Relaxed structures from a DFT study of an adlayer of CH3O on Ni/Si-terminated NiSi(010) (axes b < a < c)

They can include metastable forms and reference structures, such as a clean host or a free molecule. Learned potentials proposed many of the starting structures, and made any amorphous part.

A slab (CH3Ni40OSi40), relaxed in rev-vdW-DF2 with the first 32 atoms held:
85
Lattice="11.2008 0 0 -5.6004 10.3126 0 0 0 25" pbc="T T F"
Ni 1.742 0.04 6
Ni 7.342 0.04 6
Si -0.473 0.931 6
Si 5.128 0.931 6
Ni 1.058 2.618 6
Ni 6.659 2.618 6
Si 3.273 3.509 6
Si 8.873 3.509 6
Ni 1.742 5.196 6
Ni 7.343 5.196 6
Si -0.473 6.087 6
Si 5.128 6.087 6
Ni 1.058 7.774 6
Ni 6.659 7.774 6
Si -2.328 8.666 6
Si 3.273 8.666 6
Si 2.328 1.647 7.682
Si 7.928 1.647 7.682
Ni -1.058 2.538 7.682
Ni 4.542 2.538 7.682
Si 0.473 4.225 7.682
Si 6.073 4.225 7.682
Ni -1.742 5.117 7.682
Ni 3.858 5.117 7.682
Si -3.273 6.803 7.682
Si 2.328 6.803 7.682
Ni -1.058 7.695 7.682
Ni 4.542 7.695 7.682
Si 0.473 9.382 7.682
Si 6.073 9.382 7.682
Ni -1.742 10.273 7.682
Ni 3.858 10.273 7.682
Si 5.161 0.939 9.329
Si 3.262 3.527 9.333
Ni 1.74 5.208 9.349
Ni 7.361 5.199 9.342
Si -0.465 6.09 9.342
Si 5.149 6.098 9.338
Ni 1.055 7.785 9.349
Si -2.349 8.668 9.344
Ni 7.353 0.049 9.363
Ni 1.726 0.051 9.395
Si -0.487 0.951 9.371
Ni 1.046 2.63 9.367
Ni 6.677 2.632 9.356
Si 8.89 3.494 9.38
Ni 6.651 7.792 9.359
Si 3.269 8.678 9.355
Si 2.398 1.684 10.999
Ni 4.557 2.562 10.97
Si 0.448 4.22 11.035
Si 6.079 4.247 11.022
Ni -1.734 5.117 11.018
Ni 3.887 5.133 10.996
Si -3.269 6.789 11.032
Si 2.324 6.785 11.032
Ni -1.081 7.683 11.005
Ni 4.517 7.694 11.027
Si 0.442 9.368 11.024
Ni -1.714 10.281 10.978
Si 7.922 1.643 11.07
Ni -1.087 2.523 11.146
Si 6.031 9.375 11.062
Ni 3.877 10.287 11.065
Ni 1.789 0.098 12.474
Ni 1.157 2.684 12.539
Ni 7.282 0.064 12.567
Si 5.167 0.93 12.644
Ni 6.62 2.679 12.581
Ni 1.752 5.206 12.563
Ni 7.319 5.249 12.599
Ni 1.016 7.782 12.562
Ni 6.669 7.807 12.571
Si 3.113 8.633 12.603
Si -2.401 8.653 12.636
Si -0.332 0.968 12.746
Si 3.289 3.511 12.68
Si 8.755 3.526 12.693
Si -0.404 6.035 12.671
Si 5.186 6.076 12.673
O 10.18 0.883 14.255
H 4.371 9.331 15.159
H -5.188 10.048 15.273
C 4.933 10.275 15.286
H 10.261 0.414 16.249

A slab (CH3Ni40OSi40), relaxed in rev-vdW-DF2 with the first 32 atoms held:
85
Lattice="11.2008 0 0 -5.6004 10.3126 0 0 0 25" pbc="T T F"
Ni 1.742 0.04 6
Ni 7.342 0.04 6
Si -0.473 0.931 6
Si 5.128 0.931 6
Ni 1.058 2.618 6
Ni 6.659 2.618 6
Si 3.273 3.509 6
Si 8.873 3.509 6
Ni 1.742 5.196 6
Ni 7.343 5.196 6
Si -0.473 6.087 6
Si 5.128 6.087 6
Ni 1.058 7.774 6
Ni 6.659 7.774 6
Si -2.328 8.666 6
Si 3.273 8.666 6
Si 2.328 1.647 7.682
Si 7.928 1.647 7.682
Ni -1.058 2.538 7.682
Ni 4.542 2.538 7.682
Si 0.473 4.225 7.682
Si 6.073 4.225 7.682
Ni -1.742 5.117 7.682
Ni 3.858 5.117 7.682
Si -3.273 6.803 7.682
Si 2.328 6.803 7.682
Ni -1.058 7.695 7.682
Ni 4.542 7.695 7.682
Si 0.473 9.382 7.682
Si 6.073 9.382 7.682
Ni -1.742 10.273 7.682
Ni 3.858 10.273 7.682
Ni 7.357 0.044 9.342
Ni 1.742 0.051 9.349
Si -0.463 0.935 9.341
Si 5.143 0.939 9.345
Si 8.852 3.513 9.344
Si -0.44 6.097 9.331
Si -2.336 8.686 9.337
Ni 1.058 2.628 9.354
Ni 6.65 2.634 9.358
Si 3.269 3.517 9.355
Ni 1.755 5.205 9.363
Ni 7.328 5.206 9.391
Si 5.118 6.104 9.365
Ni 1.074 7.789 9.358
Ni 6.647 7.786 9.367
Si 3.285 8.653 9.374
Si 2.322 1.62 11.039
Si 7.932 1.636 11.032
Ni -1.079 2.53 11.005
Ni 4.517 2.536 11.033
Si 0.445 4.216 11.027
Ni -1.713 5.126 10.978
Si -3.21 6.835 11.001
Ni -1.047 7.72 10.979
Si 0.482 9.401 11.028
Si 6.046 9.377 11.033
Ni -1.712 10.285 11.019
Ni 3.865 10.278 11.01
Si 6.035 4.216 11.06
Ni 3.874 5.127 11.054
Si 2.328 6.8 11.067
Ni 4.514 7.683 11.121
Ni 7.388 5.255 12.483
Ni 6.716 7.814 12.537
Ni 1.737 0.043 12.57
Ni 7.331 0.091 12.598
Ni 1.02 2.627 12.565
Ni 6.676 2.655 12.574
Si 3.122 3.485 12.609
Si 8.805 3.501 12.639
Ni 1.685 5.226 12.568
Si -0.432 6.094 12.645
Ni 1.036 7.834 12.58
Si -0.413 0.881 12.673
Si 5.201 0.924 12.674
Si 5.233 6.076 12.729
Si -2.352 8.646 12.675
Si 3.178 8.684 12.697
O 4.491 5.775 14.194
C 5.11 6.091 15.448
H 6.11 5.633 15.522
H 5.202 7.182 15.573
H 4.465 5.689 16.241

A slab (CH3Ni40OSi40), relaxed in rev-vdW-DF2 with the first 32 atoms held:
85
Lattice="11.2008 0 0 -5.6004 10.3126 0 0 0 25" pbc="T T F"
Ni 1.742 0.04 6
Ni 7.342 0.04 6
Si -0.473 0.931 6
Si 5.128 0.931 6
Ni 1.058 2.618 6
Ni 6.659 2.618 6
Si 3.273 3.509 6
Si 8.873 3.509 6
Ni 1.742 5.196 6
Ni 7.343 5.196 6
Si -0.473 6.087 6
Si 5.128 6.087 6
Ni 1.058 7.774 6
Ni 6.659 7.774 6
Si -2.328 8.666 6
Si 3.273 8.666 6
Si 2.328 1.647 7.682
Si 7.928 1.647 7.682
Ni -1.058 2.538 7.682
Ni 4.542 2.538 7.682
Si 0.473 4.225 7.682
Si 6.073 4.225 7.682
Ni -1.742 5.117 7.682
Ni 3.858 5.117 7.682
Si -3.273 6.803 7.682
Si 2.328 6.803 7.682
Ni -1.058 7.695 7.682
Ni 4.542 7.695 7.682
Si 0.473 9.382 7.682
Si 6.073 9.382 7.682
Ni -1.742 10.273 7.682
Ni 3.858 10.273 7.682
Ni 7.362 0.042 9.34
Ni 1.739 0.051 9.348
Si -0.461 0.933 9.339
Si 5.147 0.941 9.338
Ni 1.057 2.629 9.348
Si 8.851 3.513 9.342
Si -0.435 6.096 9.327
Si -2.342 8.685 9.33
Ni 6.651 2.636 9.355
Si 3.27 3.528 9.357
Ni 1.756 5.207 9.362
Ni 7.325 5.207 9.392
Si 5.106 6.106 9.38
Ni 1.08 7.789 9.361
Ni 6.643 7.784 9.367
Si 3.292 8.648 9.383
Si 2.32 1.626 11.031
Si 7.932 1.635 11.026
Ni -1.078 2.527 10.999
Ni 4.517 2.539 11.021
Si 0.447 4.213 11.024
Ni -1.71 5.124 10.971
Si -3.204 6.839 10.995
Ni -1.046 7.72 10.963
Si 0.474 9.411 11.018
Si 6.048 9.374 11.037
Ni -1.717 10.289 11.001
Ni 3.867 10.278 11.011
Si 6.034 4.218 11.059
Ni 3.878 5.13 11.092
Si 2.324 6.793 11.077
Ni 4.514 7.677 11.155
Ni 7.404 5.248 12.463
Ni 6.745 7.827 12.539
Ni 1.748 0.048 12.565
Ni 7.31 0.103 12.595
Ni 1.019 2.625 12.565
Ni 6.672 2.651 12.566
Si 3.122 3.469 12.608
Si 8.808 3.489 12.635
Ni 1.68 5.216 12.579
Si -0.435 6.09 12.636
Ni 1.017 7.842 12.567
Si -0.407 0.879 12.674
Si 5.177 0.928 12.676
Si -2.324 8.658 12.674
Si 3.157 8.709 12.68
Si 5.278 6.084 12.768
O 4.817 5.803 14.335
H 2.738 5.748 14.55
C 3.65 6.152 15.049
H 3.538 7.249 15.119
H 3.719 5.719 16.057

A slab (CH3Ni40OSi40), relaxed in rev-vdW-DF2 with the first 32 atoms held:
85
Lattice="11.2008 0 0 -5.6004 10.3126 0 0 0 25" pbc="T T F"
Ni 1.742 0.04 6
Ni 7.342 0.04 6
Si -0.473 0.931 6
Si 5.128 0.931 6
Ni 1.058 2.618 6
Ni 6.659 2.618 6
Si 3.273 3.509 6
Si 8.873 3.509 6
Ni 1.742 5.196 6
Ni 7.343 5.196 6
Si -0.473 6.087 6
Si 5.128 6.087 6
Ni 1.058 7.774 6
Ni 6.659 7.774 6
Si -2.328 8.666 6
Si 3.273 8.666 6
Si 2.328 1.647 7.682
Si 7.928 1.647 7.682
Ni -1.058 2.538 7.682
Ni 4.542 2.538 7.682
Si 0.473 4.225 7.682
Si 6.073 4.225 7.682
Ni -1.742 5.117 7.682
Ni 3.858 5.117 7.682
Si -3.273 6.803 7.682
Si 2.328 6.803 7.682
Ni -1.058 7.695 7.682
Ni 4.542 7.695 7.682
Si 0.473 9.382 7.682
Si 6.073 9.382 7.682
Ni -1.742 10.273 7.682
Ni 3.858 10.273 7.682
Si -0.44 0.941 9.331
Si 8.865 3.53 9.337
Ni 1.757 5.201 9.342
Ni 7.342 5.207 9.349
Si -0.458 6.096 9.345
Si 5.138 6.092 9.341
Si 3.252 8.669 9.344
Ni 1.755 0.049 9.363
Ni 7.328 0.05 9.391
Si 5.118 0.948 9.365
Ni 1.074 2.633 9.358
Ni 6.647 2.63 9.367
Si 3.285 3.497 9.374
Ni 1.05 7.79 9.358
Ni 6.658 7.785 9.354
Si -2.332 8.673 9.355
Si 7.99 1.678 11.001
Ni -1.047 2.563 10.979
Si 0.482 4.245 11.028
Si 6.046 4.221 11.033
Ni -1.712 5.129 11.019
Ni 3.865 5.122 11.009
Si -3.278 6.777 11.039
Si 2.331 6.793 11.032
Ni -1.083 7.692 11.032
Ni 4.521 7.687 11.006
Si 6.045 9.372 11.027
Ni 3.888 10.283 10.979
Si 2.329 1.645 11.067
Ni 4.514 2.527 11.12
Si 0.434 9.372 11.06
Ni -1.726 10.283 11.055
Ni 7.387 0.099 12.483
Ni 6.716 2.659 12.537
Ni 1.686 0.07 12.568
Si -0.431 0.938 12.645
Ni 1.037 2.678 12.58
Ni 1.731 5.248 12.598
Ni 7.337 5.199 12.57
Ni 1.075 7.811 12.575
Ni 6.62 7.783 12.565
Si -2.478 8.641 12.609
Si 3.203 8.658 12.64
Si 5.232 0.921 12.729
Si 3.179 3.529 12.697
Si 8.848 3.49 12.675
Si 5.187 6.037 12.673
Si -0.399 6.08 12.674
O 4.489 0.625 14.195
C 5.09 0.986 15.446
H 6.114 0.586 15.525
H 5.121 2.083 15.56
H 4.469 0.558 16.243

A slab (CH3Ni40OSi40), relaxed in rev-vdW-DF2 with the first 32 atoms held:
85
Lattice="11.2008 0 0 -5.6004 10.3126 0 0 0 25" pbc="T T F"
Ni 1.742 0.04 6
Ni 7.342 0.04 6
Si -0.473 0.931 6
Si 5.128 0.931 6
Ni 1.058 2.618 6
Ni 6.659 2.618 6
Si 3.273 3.509 6
Si 8.873 3.509 6
Ni 1.742 5.196 6
Ni 7.343 5.196 6
Si -0.473 6.087 6
Si 5.128 6.087 6
Ni 1.058 7.774 6
Ni 6.659 7.774 6
Si -2.328 8.666 6
Si 3.273 8.666 6
Si 2.328 1.647 7.682
Si 7.928 1.647 7.682
Ni -1.058 2.538 7.682
Ni 4.542 2.538 7.682
Si 0.473 4.225 7.682
Si 6.073 4.225 7.682
Ni -1.742 5.117 7.682
Ni 3.858 5.117 7.682
Si -3.273 6.803 7.682
Si 2.328 6.803 7.682
Ni -1.058 7.695 7.682
Ni 4.542 7.695 7.682
Si 0.473 9.382 7.682
Si 6.073 9.382 7.682
Ni -1.742 10.273 7.682
Ni 3.858 10.273 7.682
Ni 7.361 0.043 9.342
Ni 1.74 0.051 9.349
Si -0.465 0.934 9.342
Si 5.149 0.941 9.338
Ni 1.055 2.628 9.349
Si 8.852 3.512 9.344
Si -0.439 6.096 9.329
Si -2.339 8.684 9.333
Ni 6.651 2.636 9.359
Si 3.269 3.522 9.355
Ni 1.753 5.206 9.363
Ni 7.326 5.207 9.395
Si 5.113 6.108 9.371
Ni 1.077 7.788 9.357
Ni 6.646 7.786 9.367
Si 3.29 8.65 9.38
Si 2.324 1.629 11.032
Si 7.932 1.632 11.032
Ni -1.081 2.526 11.005
Ni 4.517 2.538 11.027
Si 0.442 4.212 11.024
Ni -1.714 5.125 10.978
Si -3.202 6.84 10.999
Ni -1.043 7.718 10.97
Si 0.479 9.404 11.022
Si 6.049 9.377 11.035
Ni -1.714 10.29 10.997
Ni 3.866 10.273 11.018
Si 6.031 4.219 11.062
Ni 3.877 5.13 11.065
Si 2.321 6.799 11.07
Ni 4.514 7.68 11.146
Ni 7.389 5.255 12.474
Ni 6.757 7.84 12.539
Ni 1.752 0.05 12.563
Ni 7.319 0.093 12.599
Ni 1.016 2.626 12.562
Ni 6.669 2.651 12.571
Si 3.114 3.476 12.605
Si 8.799 3.497 12.636
Ni 1.682 5.22 12.567
Si -0.433 6.087 12.644
Ni 1.02 7.835 12.581
Si -0.403 0.879 12.672
Si 5.186 0.92 12.673
Si 5.268 6.125 12.745
Si -2.312 8.667 12.679
Si 3.155 8.683 12.693
O 4.58 6.041 14.255
H 4.424 4.181 15.178
H 6.043 4.946 15.287
C 4.958 5.141 15.296
H 4.67 5.595 16.254

A slab (C2H6Ni40O2Si40), relaxed in rev-vdW-DF2 with the first 32 atoms held:
90
Lattice="11.2008 0 0 -5.6004 10.3126 0 0 0 25" pbc="T T F"
Ni 1.742 0.04 6
Ni 7.342 0.04 6
Si -0.473 0.931 6
Si 5.128 0.931 6
Ni 1.058 2.618 6
Ni 6.659 2.618 6
Si 3.273 3.509 6
Si 8.873 3.509 6
Ni 1.742 5.196 6
Ni 7.343 5.196 6
Si -0.473 6.087 6
Si 5.128 6.087 6
Ni 1.058 7.774 6
Ni 6.659 7.774 6
Si -2.328 8.666 6
Si 3.273 8.666 6
Si 2.328 1.647 7.682
Si 7.928 1.647 7.682
Ni -1.058 2.538 7.682
Ni 4.542 2.538 7.682
Si 0.473 4.225 7.682
Si 6.073 4.225 7.682
Ni -1.742 5.117 7.682
Ni 3.858 5.117 7.682
Si -3.273 6.803 7.682
Si 2.328 6.803 7.682
Ni -1.058 7.695 7.682
Ni 4.542 7.695 7.682
Si 0.473 9.382 7.682
Si 6.073 9.382 7.682
Ni -1.742 10.273 7.682
Ni 3.858 10.273 7.682
Ni 1.764 0.041 9.334
Ni 7.344 0.057 9.35
Si 5.155 0.935 9.331
Si -0.458 0.96 9.341
Si 3.23 3.516 9.322
Si 5.171 6.098 9.309
Ni 6.685 7.785 9.349
Si 3.24 8.677 9.313
Ni 1.041 2.64 9.359
Ni 6.678 2.636 9.383
Si 8.9 3.529 9.384
Ni 1.707 5.207 9.394
Ni 7.37 5.2 9.365
Si -0.515 6.084 9.402
Ni 1.027 7.775 9.356
Si -2.305 8.643 9.378
Ni 3.867 5.136 10.932
Ni 4.541 7.712 10.932
Si 2.351 1.644 11.008
Ni 4.516 2.539 10.955
Si 6.012 4.257 10.993
Si 2.382 6.85 10.984
Si 0.452 9.363 11.026
Si 6.071 9.386 10.984
Ni -1.727 10.276 10.991
Ni 3.875 10.277 10.967
Si 7.956 1.644 11.053
Ni -1.091 2.546 11.098
Si 0.441 4.212 11.086
Si -3.258 6.777 11.065
Ni -1.071 7.666 11.146
Ni -1.711 5.102 11.182
Ni 7.353 0.048 12.541
Ni 1.741 0.076 12.545
Ni 6.592 2.669 12.473
Ni 1.814 5.264 12.476
Ni 1.166 7.84 12.547
Ni 6.608 7.821 12.53
Si -0.366 0.872 12.586
Si 5.207 0.905 12.627
Ni 1.107 2.632 12.565
Si 3.234 3.501 12.617
Ni 7.233 5.236 12.558
Si 5.105 6.099 12.648
Si -2.441 8.686 12.647
Si 3.304 8.659 12.678
Si 8.72 3.495 12.788
Si -0.316 6.124 12.795
O 9.162 3.248 14.361
O -0.778 5.971 14.381
H 0.059 3.265 14.45
H -2.868 5.873 14.483
C -1.99 6.291 15.03
C -0.836 3.056 15.078
H -2.122 7.386 15.097
H -0.782 2.017 15.44
H -0.81 3.749 15.932
H -1.973 5.86 16.042

A slab (C2H6Ni40O2Si40), relaxed in rev-vdW-DF2 with the first 32 atoms held:
90
Lattice="11.2008 0 0 -5.6004 10.3126 0 0 0 25" pbc="T T F"
Ni 1.742 0.04 6
Ni 7.342 0.04 6
Si -0.473 0.931 6
Si 5.128 0.931 6
Ni 1.058 2.618 6
Ni 6.659 2.618 6
Si 3.273 3.509 6
Si 8.873 3.509 6
Ni 1.742 5.196 6
Ni 7.343 5.196 6
Si -0.473 6.087 6
Si 5.128 6.087 6
Ni 1.058 7.774 6
Ni 6.659 7.774 6
Si -2.328 8.666 6
Si 3.273 8.666 6
Si 2.328 1.647 7.682
Si 7.928 1.647 7.682
Ni -1.058 2.538 7.682
Ni 4.542 2.538 7.682
Si 0.473 4.225 7.682
Si 6.073 4.225 7.682
Ni -1.742 5.117 7.682
Ni 3.858 5.117 7.682
Si -3.273 6.803 7.682
Si 2.328 6.803 7.682
Ni -1.058 7.695 7.682
Ni 4.542 7.695 7.682
Si 0.473 9.382 7.682
Si 6.073 9.382 7.682
Ni -1.742 10.273 7.682
Ni 3.858 10.273 7.682
Ni 1.76 0.039 9.34
Si -0.459 0.94 9.348
Si 5.148 0.93 9.339
Si 3.228 3.512 9.323
Si 5.166 6.108 9.312
Si 3.26 8.688 9.331
Ni 7.346 0.055 9.358
Ni 1.04 2.634 9.359
Ni 6.675 2.63 9.385
Si 8.887 3.524 9.365
Ni 1.711 5.208 9.389
Ni 7.366 5.204 9.364
Si -0.506 6.09 9.39
Ni 1.034 7.779 9.357
Ni 6.68 7.791 9.35
Si -2.309 8.644 9.377
Ni 3.866 5.139 10.928
Si 2.348 1.638 11.018
Ni 4.51 2.534 10.954
Si 6.004 4.255 10.985
Si 2.383 6.85 10.982
Ni 4.547 7.717 10.962
Si 0.441 9.362 11.024
Si 6.09 9.383 11.02
Ni -1.735 10.264 11.002
Ni 3.895 10.283 11.022
Si 7.961 1.639 11.06
Ni -1.079 2.543 11.052
Si 0.441 4.216 11.077
Ni -1.716 5.104 11.139
Si -3.266 6.785 11.063
Ni -1.082 7.664 11.141
Ni 7.336 0.045 12.544
Ni 6.577 2.667 12.467
Ni 7.239 5.223 12.544
Ni 1.811 5.268 12.476
Ni 1.143 7.829 12.537
Ni 1.759 0.076 12.58
Si -0.34 0.925 12.62
Si 5.196 0.902 12.629
Ni 1.124 2.659 12.567
Si 3.25 3.521 12.625
Ni 6.619 7.801 12.564
Si 8.725 3.487 12.719
Si 5.11 6.079 12.661
Si -2.44 8.652 12.693
Si 3.27 8.651 12.681
Si -0.336 6.103 12.771
O 9.416 3.071 14.185
O -0.999 5.963 14.292
H 7.744 2.511 15.322
C 8.66 3.12 15.403
C -0.207 5.671 15.45
H 0.734 6.245 15.448
H 0.029 4.595 15.485
H 8.381 4.158 15.647
H 9.296 2.714 16.201
H -0.798 5.947 16.334

A slab (C2H6Ni40O2Si40), relaxed in rev-vdW-DF2 with the first 32 atoms held:
90
Lattice="11.2008 0 0 -5.6004 10.3126 0 0 0 25" pbc="T T F"
Ni 1.742 0.04 6
Ni 7.342 0.04 6
Si -0.473 0.931 6
Si 5.128 0.931 6
Ni 1.058 2.618 6
Ni 6.659 2.618 6
Si 3.273 3.509 6
Si 8.873 3.509 6
Ni 1.742 5.196 6
Ni 7.343 5.196 6
Si -0.473 6.087 6
Si 5.128 6.087 6
Ni 1.058 7.774 6
Ni 6.659 7.774 6
Si -2.328 8.666 6
Si 3.273 8.666 6
Si 2.328 1.647 7.682
Si 7.928 1.647 7.682
Ni -1.058 2.538 7.682
Ni 4.542 2.538 7.682
Si 0.473 4.225 7.682
Si 6.073 4.225 7.682
Ni -1.742 5.117 7.682
Ni 3.858 5.117 7.682
Si -3.273 6.803 7.682
Si 2.328 6.803 7.682
Ni -1.058 7.695 7.682
Ni 4.542 7.695 7.682
Si 0.473 9.382 7.682
Si 6.073 9.382 7.682
Ni -1.742 10.273 7.682
Ni 3.858 10.273 7.682
Si -0.424 0.939 9.317
Si 8.836 3.528 9.313
Si -0.452 6.11 9.328
Ni 6.643 7.777 9.337
Si -2.34 8.674 9.343
Si 3.25 8.664 9.333
Ni 1.762 0.054 9.353
Ni 7.329 0.05 9.382
Si 5.116 0.956 9.365
Ni 1.094 2.636 9.389
Ni 6.636 2.631 9.363
Si 3.316 3.503 9.402
Ni 1.772 5.193 9.357
Ni 7.32 5.207 9.357
Si 5.111 6.062 9.376
Ni 1.058 7.793 9.357
Ni -1.068 2.557 10.927
Ni 3.89 10.275 10.941
Si 7.99 1.68 10.99
Si 0.415 4.273 10.982
Ni -1.745 5.146 10.956
Si -3.289 6.809 11.015
Si 2.36 6.782 11.025
Ni -1.091 7.706 11.017
Ni 4.536 7.687 10.988
Si 6.048 9.378 11.005
Ni -1.717 10.278 11.039
Si 2.355 1.634 11.079
Si 6.06 4.192 11.069
Ni 3.878 5.08 11.143
Si 0.446 9.372 11.052
Ni 4.512 2.514 11.181
Ni 7.434 0.078 12.463
Ni 0.98 2.688 12.473
Ni 1.655 5.249 12.54
Ni 7.383 5.226 12.549
Ni 1.069 7.785 12.54
Ni 1.669 0.074 12.561
Si -0.459 0.936 12.616
Ni 6.766 2.648 12.57
Ni 6.637 7.823 12.57
Si 3.218 8.628 12.639
Si -2.465 8.656 12.611
Si 5.297 0.894 12.719
Si 8.895 3.506 12.657
Si -0.469 6.083 12.671
Si 5.235 6.1 12.658
Si 3.117 3.514 12.808
O 4.593 0.502 14.181
O 3.563 3.365 14.394
H 5.64 3.111 14.472
C 4.793 3.561 15.05
H 5.01 4.638 15.167
C 5.328 0.074 15.33
H -0.033 9.312 15.252
H 6.272 0.635 15.441
H 4.747 3.079 16.037
H 4.694 0.241 16.212

A slab (C2H6Ni40O2Si40), relaxed in rev-vdW-DF2 with the first 32 atoms held:
90
Lattice="11.2008 0 0 -5.6004 10.3126 0 0 0 25" pbc="T T F"
Ni 1.742 0.04 6
Ni 7.342 0.04 6
Si -0.473 0.931 6
Si 5.128 0.931 6
Ni 1.058 2.618 6
Ni 6.659 2.618 6
Si 3.273 3.509 6
Si 8.873 3.509 6
Ni 1.742 5.196 6
Ni 7.343 5.196 6
Si -0.473 6.087 6
Si 5.128 6.087 6
Ni 1.058 7.774 6
Ni 6.659 7.774 6
Si -2.328 8.666 6
Si 3.273 8.666 6
Si 2.328 1.647 7.682
Si 7.928 1.647 7.682
Ni -1.058 2.538 7.682
Ni 4.542 2.538 7.682
Si 0.473 4.225 7.682
Si 6.073 4.225 7.682
Ni -1.742 5.117 7.682
Ni 3.858 5.117 7.682
Si -3.273 6.803 7.682
Si 2.328 6.803 7.682
Ni -1.058 7.695 7.682
Ni 4.542 7.695 7.682
Si 0.473 9.382 7.682
Si 6.073 9.382 7.682
Ni -1.742 10.273 7.682
Ni 3.858 10.273 7.682
Ni 1.76 0.039 9.34
Si -0.459 0.94 9.347
Si 5.148 0.93 9.339
Si 3.229 3.513 9.323
Si 5.166 6.107 9.312
Si 3.26 8.688 9.331
Ni 7.346 0.055 9.358
Ni 1.04 2.634 9.359
Ni 6.675 2.63 9.385
Si 8.886 3.524 9.364
Ni 1.712 5.208 9.389
Ni 7.366 5.204 9.364
Si -0.505 6.09 9.389
Ni 1.034 7.779 9.357
Ni 6.68 7.791 9.35
Si -2.309 8.644 9.377
Ni 3.866 5.139 10.93
Si 2.348 1.638 11.018
Ni 4.51 2.534 10.956
Si 6.004 4.254 10.986
Si 2.383 6.85 10.983
Ni 4.547 7.717 10.963
Si 0.442 9.362 11.024
Si 6.089 9.382 11.02
Ni -1.735 10.264 11.002
Ni 3.895 10.282 11.022
Si 7.961 1.639 11.06
Ni -1.079 2.543 11.051
Si 0.441 4.216 11.077
Ni -1.716 5.104 11.139
Si -3.266 6.785 11.063
Ni -1.082 7.665 11.14
Ni 7.337 0.045 12.544
Ni 6.579 2.667 12.468
Ni 7.24 5.223 12.544
Ni 1.808 5.269 12.478
Ni 1.142 7.829 12.537
Ni 1.759 0.076 12.58
Si -0.341 0.925 12.62
Si 5.196 0.903 12.629
Ni 1.123 2.659 12.567
Si 3.249 3.521 12.625
Ni 6.62 7.802 12.564
Si 8.726 3.487 12.719
Si 5.111 6.079 12.661
Si -2.439 8.653 12.693
Si 3.269 8.651 12.681
Si -0.338 6.104 12.771
O 9.422 3.072 14.183
O -1.01 5.968 14.289
H 7.773 2.486 15.337
C 8.671 3.123 15.404
H 0.057 4.633 15.485
C -0.225 5.697 15.455
H 0.69 6.312 15.475
H 8.363 4.156 15.631
H 9.322 2.749 16.205
H -0.841 5.94 16.332

A slab (C4H12Ni40O4Si40), relaxed in rev-vdW-DF2 with the first 32 atoms held:
100
Lattice="11.2008 0 0 -5.6004 10.3126 0 0 0 25" pbc="T T F"
Ni 1.742 0.04 6
Ni 7.342 0.04 6
Si -0.473 0.931 6
Si 5.128 0.931 6
Ni 1.058 2.618 6
Ni 6.659 2.618 6
Si 3.273 3.509 6
Si 8.873 3.509 6
Ni 1.742 5.196 6
Ni 7.343 5.196 6
Si -0.473 6.087 6
Si 5.128 6.087 6
Ni 1.058 7.774 6
Ni 6.659 7.774 6
Si -2.328 8.666 6
Si 3.273 8.666 6
Si 2.328 1.647 7.682
Si 7.928 1.647 7.682
Ni -1.058 2.538 7.682
Ni 4.542 2.538 7.682
Si 0.473 4.225 7.682
Si 6.073 4.225 7.682
Ni -1.742 5.117 7.682
Ni 3.858 5.117 7.682
Si -3.273 6.803 7.682
Si 2.328 6.803 7.682
Ni -1.058 7.695 7.682
Ni 4.542 7.695 7.682
Si 0.473 9.382 7.682
Si 6.073 9.382 7.682
Ni -1.742 10.273 7.682
Ni 3.858 10.273 7.682
Ni 1.781 0.048 9.328
Si -0.417 0.984 9.303
Si 5.126 0.964 9.347
Si 5.141 6.046 9.341
Ni 6.672 7.767 9.328
Si 3.202 8.663 9.279
Ni 7.316 0.062 9.368
Ni 6.652 2.641 9.374
Ni 1.079 2.654 9.389
Si 3.291 3.506 9.38
Si 8.887 3.549 9.365
Ni 1.734 5.192 9.388
Ni 7.346 5.199 9.372
Si -0.516 6.09 9.395
Ni 1.019 7.773 9.358
Si -2.308 8.647 9.37
Ni 3.875 10.274 10.833
Ni 4.548 7.7 10.86
Si 6.037 9.394 10.923
Si 2.366 1.637 11.044
Si 7.993 1.683 10.989
Ni -1.093 2.563 11.047
Si 6.009 4.215 11.03
Si 0.408 4.255 11.044
Si -3.276 6.784 11.039
Si 2.406 6.823 10.967
Si 0.435 9.365 11.033
Ni -1.721 10.276 11.006
Ni 4.503 2.506 11.133
Ni 3.864 5.082 11.072
Ni -1.083 7.682 11.143
Ni -1.721 5.127 11.172
Ni 7.455 0.051 12.414
Ni 1.654 0.067 12.505
Si -0.457 0.858 12.531
Ni 1.019 2.641 12.47
Ni 6.687 2.645 12.483
Ni 7.257 5.247 12.532
Ni 1.742 5.285 12.465
Ni 1.202 7.841 12.507
Ni 6.57 7.849 12.496
Si 5.127 6.149 12.632
Si -2.508 8.697 12.58
Si 3.37 8.664 12.629
Si 5.297 0.869 12.681
Si 3.136 3.499 12.758
Si 8.774 3.514 12.77
Si -0.347 6.172 12.796
O 4.626 0.464 14.16
H 5.654 3.118 14.409
H 0.131 3.274 14.357
O 9.228 3.316 14.354
O 3.574 3.371 14.351
O -0.796 6.072 14.393
H -2.881 5.899 14.473
C -0.747 3.108 15.026
C 4.809 3.546 15.006
C -2.025 6.352 15.026
H -2.201 7.442 15.081
H 0.102 9.283 15.147
H 5.024 4.619 15.159
C 5.405 0.026 15.275
H 6.319 0.631 15.396
H -0.703 2.078 15.414
H -0.661 3.826 15.856
H 4.77 3.029 15.976
H -2.003 5.93 16.042
H 4.78 0.123 16.175
